Relaxed surfaces of Ba4AsSBr2 (P2/m)

Miller indices refer to the conventional cell with roughly a = 8.1 Å, b = 4.7 Å, c = 8.3 Å, beta = 109.1°. A slab's termination, or an adsorbate's site, needn't be the most stable one. Unless it was free, the lattice is the bulk crystal's, which may come from another functional.

A (001) slab (4 As, 16 Ba, 8 Br and 4 S atoms), relaxed in r2SCAN+rVV10 with the first 12 atoms held:
32
Lattice="4.6511 0 0 0 15.9995 0 0 0 31.1114" pbc="T T F"
Ba 0 5.321 13.435
Ba 0 13.32 13.435
Ba 2.326 1.337 13.455
Ba 2.326 9.337 13.455
Br 0 2.652 15.556
Br 2.326 6.652 15.556
Br 0 10.652 15.556
Br 2.326 14.652 15.556
Ba 2.326 3.967 17.657
Ba 0 7.983 17.677
Ba 2.326 11.967 17.657
Ba 0 15.983 17.677
Br 2.326 1.544 8.11
Br 0 13.214 8.07
Ba 2.326 14.722 9.791
Ba 0 2.634 9.992
Ba 2.326 6.646 9.956
Ba 0 10.725 10.007
As 0 7.976 11.688
S 2.326 11.99 11.73
As 0 -0.001 11.752
S 2.326 4.036 11.757
S 2.326 9.31 19.335
S 2.326 1.291 19.356
As 0 5.338 19.385
As 0 13.266 19.407
Ba 0 10.588 21.099
Ba 2.326 6.614 21.174
Ba 2.326 14.697 21.212
Ba 0 2.651 21.267
Br 2.326 4.013 23.017
Br 0 15.951 23.034

A (001) slab (2 As, 8 Ba, 4 Br and 2 S atoms), relaxed in r2SCAN+rVV10 with the first 6 atoms held:
16
Lattice="4.6511 0 0 0 7.9998 0 0 0 29.0104" pbc="T T F"
Br 0 2.652 13.455
Br 2.326 6.652 13.455
Ba 2.326 3.967 15.556
Ba 0 7.983 15.576
S 2.326 1.304 17.283
As 0 5.304 17.283
Ba 0 2.71 7.84
Ba 2.326 6.642 7.789
As 0 7.996 9.539
S 2.326 4.011 9.642
Ba 2.326 1.333 11.309
Ba 0 5.33 11.305
Ba 0 2.646 19.229
Ba 2.326 6.619 19.264
Br 0 7.994 20.947
Br 2.326 3.917 20.951

A (111) slab (4 As, 16 Ba, 8 Br and 4 S atoms), relaxed in r2SCAN+rVV10:
32
Lattice="9.2536 0 0 0.0074 9.3546 0 0 0 25.9142" pbc="T T F"
Br 6.948 6.995 7.871
As 2.346 2.378 8.01
Ba 4.65 4.466 8.013
Br 2.351 6.99 7.985
S 6.94 2.386 8.143
Ba 0.014 4.456 8.051
Ba 0.006 0.194 8.166
Ba 4.649 0.198 8.244
As 0.002 0.016 11.308
S 4.622 0.014 11.323
Ba 2.328 2.203 11.255
Ba 6.93 2.188 11.28
Br 4.635 4.704 11.256
Br 9.253 4.7 11.282
Ba 2.328 7.197 11.426
Ba 6.931 7.192 11.396
Ba 4.603 9.201 14.489
Ba 9.253 9.207 14.519
Br 6.924 2.344 14.632
Ba 9.247 4.856 14.635
S 2.302 7.03 14.591
As 6.921 7.028 14.606
Br 2.288 2.34 14.658
Ba 4.595 4.841 14.659
Ba 2.274 6.846 17.67
Ba 6.917 6.849 17.749
S 9.237 4.658 17.771
Br 4.572 0.054 17.929
Ba 2.273 2.578 17.902
Ba 6.909 2.588 17.863
As 4.577 4.666 17.905
Br 9.229 0.049 18.043

A (10-1) slab (2 As, 8 Ba, 4 Br and 2 S atoms), relaxed in r2SCAN+rVV10 with the first 8 atoms held:
16
Lattice="4.6511 0 0 0 9.3136 0 0 0 25.8928" pbc="T T F"
Ba 2.326 2.181 11.186
As 0 0 11.302
Br 0 4.657 11.302
Ba 2.326 7.133 11.417
Ba 0 9.191 14.476
Br 2.326 2.379 14.589
S 2.326 7.036 14.589
Ba 0 4.88 14.703
Br 2.326 6.903 7.939
S 2.326 2.354 8.034
Ba 0 4.404 8.059
Ba 0 0.163 8.171
Ba 2.326 6.892 17.738
As 0 4.721 17.843
Br 0 0.1 17.922
Ba 2.326 2.621 17.934

A (10-2) slab (3 As, 12 Ba, 6 Br and 3 S atoms), relaxed in r2SCAN+rVV10 with the first 11 atoms held:
24
Lattice="4.6511 0 0 0 15.3494 0 0 0 28.5905" pbc="T T F"
Ba 0 11.368 11.89
Br 0 5.69 12.711
S 2.326 13.364 12.711
Ba 0 0.011 13.531
Ba 2.326 7.877 13.876
Br 2.326 2.223 14.706
As 0 9.898 14.706
Ba 2.326 11.918 15.535
Ba 0 4.435 15.88
S 2.326 6.431 16.701
Br 0 14.105 16.701
Ba 0 3.042 7.963
S 2.326 5.045 8.853
Ba 0 6.896 9.684
Ba 2.326 14.792 9.773
As 0 1.453 10.691
Br 2.326 9.111 10.696
Ba 2.326 3.468 11.586
Ba 0 8.545 17.699
Ba 2.326 0.908 17.961
Br 2.326 10.634 18.501
As 0 2.891 18.557
Ba 2.326 4.924 19.584
Br 0 6.967 20.516
